Relaxed point defects in ThNH (R-3m)

Each is one defect in a periodic cell, named by the atoms that it adds and removes. Nearby atoms may have rearranged, and its site needn't be the most stable one. Unless it was free, the lattice is the bulk crystal's, which may come from another functional.

One N vacancy (H22N21Th22, net moment 1 μB), relaxed in r2SCANh:
65
Lattice="8.0036 -6.9313 0 0 -9.2418 6.5763 6.0027 -15.0179 -6.5763" pbc="T T T"
H 8.002 -16.171 -5.836
Th 11.964 -20.768 -4.794
Th 5.994 -17.357 -4.796
Th 9.988 -17.321 -4.765
N 7.972 -18.484 -4.238
N 11.986 -18.494 -4.239
N 9.996 -15.006 -4.237
N 10.006 -24.249 -2.366
N 8.004 -20.788 -2.358
N 12.065 -20.819 -2.405
N 9.992 -17.326 -2.38
N 5.995 -17.248 -2.404
N 7.941 -13.899 -2.41
N 5.997 -10.404 -2.369
Th 4.003 -11.553 -1.85
Th 7.995 -11.558 -1.851
Th 12.005 -25.404 -1.842
Th 10.01 -21.943 -1.849
Th 7.992 -18.477 -1.85
Th 9.995 -15.02 -1.846
Th 6.017 -8.076 -1.81
Th 6.002 -15.013 -1.729
H 10.004 -26.563 -0.724
H 8.034 -23.086 -0.731
H 12.006 -23.099 -0.696
H 6.002 -19.612 -0.73
H 10.012 -19.631 -0.739
H 8.006 -16.175 -0.726
H 5.996 -12.704 -0.704
H 3.987 -9.255 -0.733
H 7.993 -9.277 -0.73
H 1.971 -5.79 -0.73
H 11.994 -25.413 0.698
H 5.998 -21.934 0.744
H 10 -21.936 0.695
H 7.999 -18.485 0.693
H 4.004 -11.547 0.695
H 7.999 -11.548 0.689
H 2.002 -8.083 0.697
H 5.982 -8.089 0.74
H 3.995 -4.628 0.694
H 6.001 -15.013 0.763
Th 8.037 -23.08 1.779
Th 5.998 -19.634 1.815
Th 10.009 -19.627 1.82
Th 4.008 -16.169 1.832
Th 8.001 -16.174 1.821
Th 6.008 -12.71 1.833
Th 3.998 -9.24 1.821
Th 1.984 -5.78 1.817
N 8.009 -20.806 2.336
N 6.019 -10.394 2.346
N 4.004 -6.914 2.342
N 5.993 -17.337 2.353
N 4 -13.857 2.355
N 8.005 -13.856 2.355
N 2.008 -10.398 2.353
N 3.993 -16.173 4.223
N 7.999 -16.172 4.152
N 1.985 -12.7 4.213
N 6.004 -12.697 4.224
Th 3.995 -13.855 4.742
Th 8.003 -13.886 4.769
Th 1.977 -10.385 4.764
H 5.983 -15.008 5.847
